Relaxed surfaces of LaGa (Cmcm)

Miller indices refer to the conventional cell with roughly a = 4.5 Å, b = 11.3 Å, c = 4.2 Å. A slab's termination, or an adsorbate's site, needn't be the most stable one. Unless it was free, the lattice is the bulk crystal's, which may come from another functional.

A (010) slab (6 Ga and 6 La atoms), relaxed in PBEsol:
12
Lattice="4.1717 0 0 0 4.464 0 0 0 30.3154" pbc="T T F"
La 1.043 0 7.93
Ga 3.129 2.232 8.69
Ga 1.043 2.232 10.223
La 3.129 0 11.126
La 1.043 2.232 13.525
Ga 3.129 0 14.402
Ga 1.043 0 15.914
La 3.129 2.232 16.79
La 1.043 0 19.19
Ga 3.129 2.232 20.093
Ga 1.043 2.232 21.625
La 3.129 0 22.385
